Relaxed surfaces of Na2Si7As6 (C2/m)

Miller indices refer to the conventional cell with roughly a = 27.3 Å, b = 3.7 Å, c = 18.0 Å, beta = 129.2°. A slab's termination, or an adsorbate's site, needn't be the most stable one. Unless it was free, the lattice is the bulk crystal's, which may come from another functional.

A (001) slab (12 As, 4 Na and 14 Si atoms), relaxed in r2SCAN+rVV10:
30
Lattice="3.663 0 0 -1.8315 13.6292 0 0 0 26.6943" pbc="T T F"
As 0 2.883 7.332
As 1.832 6.326 7.38
Na 0 0.147 8.061
Si 1.832 4.028 8.143
As 1.832 10.466 8.667
Si 0 6.93 8.753
Si 0 9.174 9.445
As 0 13.332 10.456
As 1.832 4.152 10.573
Si 1.832 11.887 10.594
Si 0 5.637 10.744
Na 0 1.873 11.405
Si 0 9.214 11.831
As 1.832 10.534 12.564
Si 0 7.004 12.667
Si 1.832 6.625 14.027
As 0 3.095 14.13
Si 1.832 4.415 14.863
Na 1.832 11.756 15.289
Si 1.832 7.993 15.95
Si 0 1.743 16.1
As 0 9.478 16.121
As 1.832 0.297 16.238
Si 1.832 4.456 17.249
Si 1.832 6.699 17.941
As 0 3.163 18.027
Si 0 9.602 18.551
Na 1.832 13.483 18.633
As 0 7.303 19.315
As 1.832 10.747 19.362

A (111) slab (48 As, 16 Na and 56 Si atoms), relaxed in r2SCAN+rVV10 with the first 48 atoms held:
120
Lattice="13.7518 0 0 -2.9463 14.8839 0 0 0 28.2034" pbc="T T F"
Si 3.161 6.974 11.612
Si 5.381 7.723 11.654
As 9.499 9.128 11.726
Si 5.993 2.205 11.806
As 2.627 11.49 11.841
As 6.713 12.887 11.911
Na -1.29 9.054 12.177
Si 4.631 0.343 12.298
Si 8.194 1.543 12.366
Si 3.119 4.736 12.431
Si 6.682 5.935 12.5
Na 9.656 12.108 12.62
As 1.653 8.275 12.886
Si 5.319 4.073 12.991
As 5.739 9.672 12.956
As -1.133 12.034 13.071
Si 2.985 13.439 13.143
Na 10.487 5.548 13.187
Si 5.205 14.189 13.185
As 12.261 0.336 13.393
Si 0.22 6.419 13.365
Si 8.01 9.057 13.509
As 2.908 0.753 13.869
As 9.261 2.919 13.981
As 1.564 4.615 14.223
As 7.916 6.781 14.334
Si -0.132 13.361 14.695
Si 10.605 1.115 14.838
As 12.315 7.198 14.81
Na 0.337 1.986 15.016
Si 2.674 8.229 15.019
Si 4.893 8.979 15.06
As 9.011 10.384 15.132
Si 5.505 3.461 15.213
As 2.139 12.745 15.247
As 6.225 14.143 15.317
Na -1.778 10.31 15.584
Si 4.143 1.599 15.704
Si 7.706 2.798 15.772
Si 2.631 5.991 15.838
Si 6.194 7.191 15.906
Na 9.169 13.363 16.026
As 1.165 9.531 16.293
Si 4.832 5.329 16.397
As 5.251 10.928 16.363
As -1.621 13.29 16.477
Si 2.498 14.695 16.549
Si 7.663 0.56 16.591
As 2.535 3.921 7.097
As 7.945 5.736 7.239
As 0.254 4.363 7.813
As 6.735 11.857 7.909
Si 6.555 0.847 7.96
As 3.116 10.583 8.005
As 9.6 7.312 8.133
Si 1.349 12.005 8.23
Si 7.536 13.963 8.34
Si 3.77 5.588 8.402
Na 0.517 8.862 8.355
Na -1.655 13.943 8.446
Si 5.961 6.391 8.462
Si 2.214 14.05 8.932
Si 8.626 0.304 9.045
Si 3.687 3.436 9.21
Si 7.172 4.601 9.278
Na 10.936 4.777 9.294
Na 9.103 10.87 9.302
As -0.641 11.299 9.3
Si 5.909 2.58 9.463
As 2.213 6.947 9.482
As 6.285 8.427 9.586
Si 3.457 12.144 9.717
As 9.469 14.103 9.671
Si 5.7 12.878 9.753
Si 0.777 5.112 9.968
Si 8.502 7.66 10.169
As 0.457 14.502 10.47
As 9.716 1.757 10.58
As 2.052 3.313 10.905
As 8.45 5.433 11.065
Si 0.353 12.234 11.265
As -0.922 5.946 11.353
Si 8.08 14.822 11.438
Na 0.728 0.752 11.588
Na 10.096 6.782 16.616
Si -0.201 7.596 16.765
As 11.747 1.588 16.851
Si 7.526 10.184 16.938
As 2.374 2.101 17.139
As 8.772 4.221 17.299
As 1.108 5.777 17.624
As 7.422 7.916 17.733
Si -0.623 14.758 18.035
Si 10.047 2.422 18.236
As -1.59 8.315 18.532
Si 2.179 9.54 18.451
Si 4.421 10.274 18.487
As 1.593 13.991 18.617
As 8.612 0.587 18.721
Si 4.916 4.954 18.74
Na -0.112 2.757 18.909
Si 3.653 2.933 18.925
As 8.519 11.119 18.904
Na -1.225 11.548 18.901
Si 7.138 4.098 18.993
Si 2.198 7.23 19.159
Si 5.664 8.368 19.272
Si 4.864 1.143 19.742
Si 7.054 1.946 19.801
Na 9.534 8.475 19.757
Na 7.361 13.556 19.848
Si 0.343 8.454 19.864
Si 6.529 10.413 19.974
As 1.224 0.222 20.071
Si 4.27 6.686 20.244
As 4.762 11.835 20.198
As 1.143 10.561 20.294
As 10.57 3.171 20.391
As 2.879 1.798 20.964
As 8.29 3.613 21.107

A (511) slab (60 As, 20 Na and 70 Si atoms), relaxed in r2SCAN+rVV10 with the first 54 atoms held:
150
Lattice="16.42 0 0 7.4153 16.8316 0 0 0 27.6627" pbc="T T F"
As 16.104 12.014 11.632
Na 8.103 2.066 11.846
As 16.204 15.86 11.785
Na 19.075 11.267 11.881
Si 16.076 3.479 12.033
Si 4.796 5.681 12.054
Si 12.648 2.919 12.293
As 8.741 10.062 12.301
Si 13.844 12.267 12.292
As 3.595 3.649 12.449
Si 14.085 8.421 12.414
Si 8.853 13.921 12.455
Si 17.935 4.748 12.685
Si 12.704 10.248 12.726
As 6.773 15.02 12.691
Si 12.944 6.402 12.848
As 18.047 8.607 12.839
Si 14.14 15.75 12.847
Si 21.993 12.988 13.086
Si 10.712 15.19 13.107
Na 7.714 7.402 13.259
Na 18.685 16.603 13.294
As 10.584 2.809 13.355
As 10.684 6.655 13.508
As 19.788 13.584 13.559
As 14.55 2.995 13.783
Si 8.817 11.931 13.766
As 2.78 0.54 13.88
Si 15.928 8.435 13.897
As 4.957 6.782 14.104
As 14.061 13.712 14.155
As 6.746 0.725 14.308
Na 6.06 3.763 14.369
Na 17.032 12.964 14.404
Si 14.033 5.176 14.556
Si 19.173 7.378 14.577
Si 10.606 4.616 14.816
As 6.698 11.76 14.824
Si 11.801 13.964 14.814
Si 12.042 10.118 14.937
As 17.972 5.346 14.972
Si 23.23 15.619 14.978
Si 15.892 6.445 15.207
Si 10.661 11.945 15.248
As 21.15 16.717 15.214
Si 4.682 0.616 15.37
Si 10.901 8.099 15.371
As 16.004 10.304 15.361
Si 1.254 0.056 15.63
Si 19.95 14.685 15.609
Na 9.227 1.469 15.817
Na 5.671 9.099 15.782
As 8.541 4.506 15.877
As 8.641 8.352 16.031
As 11.068 11.731 7.471
As 0.959 1.002 7.563
As 5.306 4.368 7.714
Si 17.633 5.584 7.744
Si 13.161 10.674 7.724
As 22.642 16.738 8.003
Si 16.8 3.373 8.105
Si 15.058 11.91 8.188
Si 17.39 12.206 8.177
Na 6.665 13.832 8.412
As 14.516 3.314 8.531
Si 9.796 10.073 8.541
As 7.559 10.349 8.461
Na 11.585 2.722 8.617
Na 7.978 0.235 8.899
Si 3.282 5.097 8.899
As 18.209 10.187 8.853
As 14.27 14.026 8.88
As 18.017 14.279 8.915
As 8.818 3.04 8.971
As 5.239 2.189 9.069
Si 13.035 8.971 9.12
Si 6.821 3.928 9.53
Na 4.823 9.448 9.492
Si 1.423 1.963 9.689
Si 16.371 6.486 9.671
As 10.861 8.271 9.666
Si 14.651 1.281 9.806
Si 16.093 10.467 9.815
Si 10.923 12.2 9.868
Si 3.364 3.127 10.161
Si 15.003 8.388 10.193
As 8.894 13.351 10.187
Si 14.98 4.711 10.348
Si 16.165 14.062 10.34
As 3.701 6.929 10.359
Si 7.627 11.363 10.574
Si 12.757 13.508 10.598
As 12.551 1.065 10.836
Na 20.458 14.931 10.823
Na 9.769 5.038 10.893
As 12.728 4.998 10.991
As 5.416 11.969 10.967
Si 10.855 10.179 11.192
As 12.224 15.69 11.347
As 16.456 1.249 11.394
Si 17.992 6.725 11.372
As 6.958 5.026 11.588
As 17.787 15.34 16.075
As 17.294 2.285 16.268
As 12.521 4.676 16.315
Si 6.753 13.641 16.291
Si 13.891 10.187 16.47
As 19.329 8.397 16.696
As 12.018 15.369 16.672
As 4.779 2.47 16.826
Na 4.287 5.435 16.84
Na 14.977 15.328 16.77
Si 11.989 6.858 17.065
Si 17.118 9.003 17.089
Si 8.58 6.304 17.322
As 21.044 13.437 17.303
Si 9.766 15.655 17.315
Si 13.966 0.408 17.501
As 15.851 7.015 17.476
Si 9.743 11.978 17.47
Si 13.823 8.166 17.795
Si 8.652 9.899 17.848
Si 2.679 2.254 17.857
Si 15.907 1.571 17.974
As 13.884 12.095 17.997
Si 8.374 13.88 17.991
Si 17.925 16.438 18.133
Na 19.922 10.918 18.17
Si 11.71 11.395 18.543
As 12.091 1.345 18.594
As 8.512 0.494 18.692
As 6.728 6.087 18.748
Na 9.352 3.299 18.764
As 10.475 6.34 18.783
As 6.536 10.179 18.81
Si 21.464 15.269 18.764
Na 5.745 0.813 19.046
As 2.815 0.221 19.132
Si 14.949 10.293 19.121
As 17.186 10.017 19.202
Na 18.08 6.534 19.251
Si 7.356 8.16 19.486
Si 9.687 8.456 19.475
Si 0.53 0.161 19.558
As 2.103 3.628 19.66
Si 11.584 9.693 19.938
Si 7.113 14.782 19.919
As 19.439 15.998 19.949
As 16.371 2.533 20.1
As 13.678 8.635 20.192

A (31-3) slab (48 As, 16 Na and 56 Si atoms), relaxed in r2SCAN+rVV10 with the first 40 atoms held:
120
Lattice="14.6951 0 0 -0.0179 15.1727 0 0 0 27.1421" pbc="T T F"
Si 5.492 2.559 11.391
Si 7.193 11.124 11.483
As 12.894 0.705 11.701
As 1.547 2.492 11.781
Na 13.623 10.421 11.856
As 7.652 7.368 12.234
Na 10.253 14.612 12.159
As 11 9.155 12.314
Si 1.987 13.909 12.532
Si 3.707 7.302 12.624
Na 10.406 6.035 12.875
Si 2.489 9.307 12.943
Si 0.333 6.5 12.951
Si 4.047 12.834 12.977
As 7.39 14.99 13.212
As 9.346 3.141 13.327
As 2.458 5.458 13.439
As 0.076 12.764 13.354
Si 2.045 0.924 13.478
Si 8.993 8.912 13.478
As 5.371 3.074 13.703
Si 5.784 7.609 13.664
Si 13.513 14.793 13.665
As 13.178 5.391 13.815
As 7.735 10.941 13.789
As 0.421 8.715 13.93
Si 7.496 2.032 14.191
Si 3.764 10.871 14.165
Si 5.322 14.398 14.2
Na 12.118 2.497 14.267
Si 4.122 1.23 14.518
Si 5.824 9.796 14.61
As 11.507 14.55 14.828
As 0.177 1.164 14.908
Na 12.254 9.093 14.983
Na 8.883 13.284 15.286
As 6.282 6.04 15.361
As 9.63 7.827 15.441
Si 0.618 12.581 15.659
Si 2.337 5.974 15.751
As 7.53 4.837 7.017
As 10.53 11.867 7.321
Si 8.506 10.562 7.475
As 1.881 8.339 7.602
Si 6.96 14.233 7.551
Si 9.042 3.362 7.816
As 4 9.608 7.753
Si 2.46 1.496 8.107
Si 7.844 1.333 8.171
Na 0.158 10.638 8.194
Si 6.404 3.261 8.335
As 3.821 3.41 8.319
As 0.222 1.991 8.415
Na 1.419 5.102 8.582
Si 8.472 12.651 8.552
As 8.997 8.803 9.037
As 12.033 10.995 9.012
Na 11.642 1.198 9.064
As 10.579 4.042 9.521
Si 3.399 15.105 9.508
Si 5.617 14.181 9.598
Na 11.636 7.372 9.657
Si 4.989 8.577 9.705
Si 1.716 7.936 9.89
Si 3.835 10.57 9.983
As 1.451 13.974 10.233
As 8.763 1.008 10.287
Si 3.432 2.201 10.389
As 3.743 6.713 10.361
Si 10.292 10.276 10.376
Si 0.276 0.877 10.533
As 6.705 4.31 10.461
Si 7.157 8.947 10.498
As 14.527 6.728 10.64
As 9.1 12.298 10.816
As 1.727 10.115 10.879
Si 5.163 12.259 10.942
Si 8.857 3.252 10.993
Si 6.645 0.507 11.117
Na 13.502 3.806 11.183
Na 9.022 4.726 15.959
Si 1.184 8.025 16.026
Si 13.667 5.28 16.149
Si 2.648 11.445 16.2
As 13.406 11.407 16.326
As 6.084 13.59 16.263
As 7.998 1.804 16.502
Si 7.553 7.655 16.609
Si 0.655 14.758 16.644
As 1.124 4.222 16.681
As 4.086 1.819 16.781
Si 4.397 6.331 16.753
Si 12.214 13.429 16.766
As 13.762 7.524 16.856
As 6.36 9.731 16.909
Si 3.976 13.135 17.159
Si 6.113 0.596 17.252
Si 2.822 15.128 17.438
Na 10.889 1.16 17.485
Si 2.194 9.524 17.544
As 11.945 4.49 17.621
Si 4.412 8.599 17.634
Na 10.882 7.334 18.078
As 10.474 12.71 18.13
As 13.51 14.902 18.105
Na 6.41 3.431 18.56
Si 14.035 11.054 18.59
As 7.607 6.541 18.727
As 4.008 5.122 18.823
Si 1.425 5.271 18.807
Na 7.653 13.067 18.948
Si 5.369 7.036 19.035
Si 14.68 7.199 18.971
Si 13.482 5.17 19.326
As 3.811 14.097 19.389
As 5.948 0.193 19.54
Si 0.852 9.472 19.591
Si 14 13.143 19.667
As 11.976 11.838 19.821
As 0.299 3.695 20.125

A (51-2) slab (48 As, 16 Na and 56 Si atoms), relaxed in r2SCAN+rVV10 with the first 34 atoms held:
120
Lattice="14.261 0 0 3.3115 16.0826 0 0 0 26.7913" pbc="T T F"
Si 4.832 10.056 11.711
Na 6.424 2.701 11.863
Na 9.719 5.255 11.889
Si 14.622 13.982 12.041
As 11.624 0.142 12.732
Si 9.268 0.707 12.727
Si 7.114 14.682 12.745
Si 3.361 2.04 12.769
As 8.457 10.95 12.772
Si 16.284 12.475 12.77
Si 12.487 13.309 12.811
Si 4.787 15.198 12.767
Na 12.971 2.897 12.928
As 7.583 7.081 13.232
As 15.413 8.609 13.227
As 12.568 5.795 13.302
As 11.611 9.468 13.253
As 5.002 0.477 13.538
As 4.045 4.15 13.49
As 1.201 1.336 13.564
As 9.03 2.864 13.56
Na 3.643 7.047 13.863
Si 13.252 7.904 14.022
Si 15.137 10.829 14.024
Si 12.811 11.345 14.047
Si 7.438 12.718 13.98
Si 3.641 13.552 14.022
As 11.467 15.077 14.02
Si 7.346 9.237 14.064
As 4.989 9.802 14.059
Si 5.303 12.045 14.75
Na 6.894 4.689 14.903
Na 10.19 7.244 14.928
Si 15.092 15.971 15.081
As 6.702 13.017 7.385
As 4.263 13.557 7.417
As 5.938 15.375 7.426
As 11.595 14.182 7.53
As 12.317 11.844 7.621
Si 2.215 8.896 7.657
As 3.918 5.67 7.771
Si 6.349 8.452 7.78
Si 12.36 7.762 7.907
Si 13.159 5.635 7.986
Si 6.086 6.189 8.264
Si 14.847 7.196 8.293
Si 4.158 7.872 8.641
Na 1.462 3.898 8.937
Na 6.207 0.201 8.99
Na 9.586 3.587 9.089
Si 14.192 11.957 9.194
Si 15.823 10.274 9.515
As 7.893 8.902 9.62
As 12.626 3.983 9.652
As 14.628 14.206 9.691
Si 12.288 14.715 9.688
Si 6.579 12.705 9.775
Si 4.284 13.215 9.808
Si 6.095 15.998 9.796
Na 12.24 0.927 9.869
As 11.252 7.431 10.043
Si 12.094 11.401 9.991
As 7.135 5.135 10.086
As 8.735 0.879 10.413
As 3.488 2.097 10.356
As 7.818 14.537 10.526
As 15.158 6.581 10.571
As 3.931 15.413 10.591
Na 4.088 4.987 10.677
Si 6.974 10.675 10.893
Si 3.089 11.474 10.89
Si 12.888 5.964 10.981
Si 6.861 7.295 11.026
Si 14.676 8.854 11.013
Si 12.317 9.303 10.988
As 10.984 13.183 11.028
As 4.483 7.818 11.067
As 12.131 2.126 15.725
Si 4.296 0.641 15.803
Si 1.937 1.09 15.779
Si 9.752 2.649 15.765
Si 3.725 3.98 15.81
As 8.941 12.844 15.764
Si 16.835 14.553 15.901
Si 12.951 15.352 15.898
Na 12.525 4.957 16.115
As 1.455 3.364 16.22
As 15.993 10.614 16.2
As 12.107 11.49 16.265
As 13.125 7.847 16.436
As 7.878 9.066 16.379
As 5.361 2.513 16.748
As 9.478 4.809 16.706
Si 7.83 14.626 16.8
Na 4.373 9.018 16.923
Si 13.829 10.029 16.995
Si 15.64 12.812 16.983
Si 13.346 13.322 17.016
As 3.987 5.961 17.139
Si 7.636 11.312 17.103
As 5.297 11.821 17.1
As 8.72 1.042 17.172
Si 4.102 15.753 17.276
Si 5.733 14.07 17.598
Na 7.027 6.358 17.702
Na 10.406 9.744 17.801
Na 15.151 6.046 17.854
Si 12.455 2.072 18.15
Si 1.766 2.748 18.498
Si 10.527 3.755 18.527
Si 3.454 4.309 18.805
Si 4.253 2.183 18.884
Si 10.265 1.492 19.011
As 12.695 4.274 19.02
Si 14.398 1.049 19.134
As 7.608 14.183 19.171
As 8.33 11.845 19.261
As 13.986 10.652 19.365
As 15.662 12.47 19.375
As 13.222 13.01 19.407

A (311) slab (48 As, 16 Na and 56 Si atoms), relaxed in r2SCAN+rVV10 with the first 44 atoms held:
120
Lattice="14.6951 0 0 -5.4963 15.9271 0 0 0 26.8595" pbc="T T F"
As 3.868 14.426 11.183
As 5.014 6.957 11.301
As -0.108 14.68 11.468
Na 9.054 1.569 11.609
Si 1.043 7.209 11.589
As 8.278 4.694 11.791
Si 1.231 11.053 11.82
Si -0.232 5.281 12.061
As 7.416 11.641 12.09
Si -0.044 9.125 12.291
Na 6.64 14.766 12.271
As 1.107 1.655 12.412
As 10.68 9.378 12.579
Si 2.018 14.418 12.589
As 11.827 1.909 12.698
Si 6.272 5.457 12.702
Si 3.103 6.894 12.71
Si -3.433 13.172 13.018
As 4.93 3.525 13.145
As 12.395 5.691 13.137
Si 0.986 3.79 13.438
Na 4.792 11.217 13.368
Si -1.356 14.179 13.421
Na 9.532 6.751 13.492
As 1.93 12.278 13.722
As 9.394 14.443 13.714
Si 3.063 4.796 13.841
Si -3.473 11.075 14.15
As 7.994 0.132 14.162
Si 8.053 12.512 14.157
Si 12.307 3.55 14.27
As 3.644 8.591 14.28
As 4.019 0.386 14.447
Na 7.685 3.202 14.588
Si -0.327 8.843 14.568
As 6.909 6.327 14.77
Si -0.139 12.687 14.799
Si -1.601 6.915 15.039
As 6.046 13.274 15.068
Na 10.766 0.472 15.25
Si -1.413 10.759 15.27
As -0.263 3.288 15.391
As 9.311 11.011 15.558
As 10.457 3.542 15.677
As -1.026 9.737 6.771
As 4.524 9.924 7.507
Si 6.834 3.061 7.626
As 9.253 3.383 8.225
Si 2.494 5.381 8.187
As 5.028 12.092 8.151
As 6.356 5.395 8.337
Si 0.645 10.585 8.267
Si -2.954 10.059 8.547
As 1.223 12.893 8.482
Si 0.74 1.405 8.639
Na 10.577 0.774 8.651
Na 9.004 6.918 8.695
Si -0.386 8.445 8.699
Si 2.619 9.382 8.837
As 9.301 10.177 8.834
As 2.707 0.31 9.018
Si 1.148 3.658 9.142
Na 8.193 13.202 9.228
Si 1.575 7.271 9.253
As 13.449 0.452 9.493
As -2.505 7.912 9.565
Si 4.382 5.268 9.653
Si 3.327 12.619 9.739
As 6.308 1.956 9.829
Si 7.614 3.951 9.755
As -0.939 4.131 10.135
Si -2.085 11.532 10.181
Na 6.232 9.581 10.257
Si 2.429 2.118 10.489
Si -0.005 12.545 10.467
Na 10.942 4.3 10.695
As -3.907 12.892 10.749
Si 4.513 3.175 10.797
As 3.255 10.506 10.831
Si 9.487 10.919 11.11
Si 13.697 2.001 11.261
Si -2.095 9.466 11.302
Si 6.124 0.04 15.599
Si 1.725 8.502 15.557
Si 4.837 7.049 15.75
As 11.069 7.463 16.028
As 3.537 5.076 16.11
Si -4.883 14.793 16.062
Na 3.382 13.668 16.165
Si -0.365 5.423 16.392
Si -2.8 15.85 16.371
Na 8.092 8.387 16.602
Si 1.714 6.436 16.679
As 0.569 13.837 16.724
As 13.513 0.085 17.03
Si 10.998 5.349 17.121
Si 6.711 14.017 17.104
Si 9.942 12.7 17.206
As 2.134 10.056 17.294
As 6.372 1.589 17.366
Na 6.132 4.766 17.632
Si -1.946 10.697 17.606
Si -1.518 14.31 17.717
As 2.419 1.731 17.842
As 5.023 7.791 18.025
Si 11.706 8.586 18.023
Si 4.386 0.636 18.22
Na 9.243 1.267 18.208
Si 0.016 9.523 18.161
Na 5.321 11.05 18.164
Si 2.583 7.909 18.312
As -1.593 5.075 18.378
As 7.968 12.573 18.522
Si -1.016 7.383 18.593
As 5.072 14.585 18.635
As 9.297 5.876 18.708
Si -2.865 12.587 18.673
Si 7.49 14.907 19.233
As 9.8 8.044 19.352
As 0.656 8.231 20.088
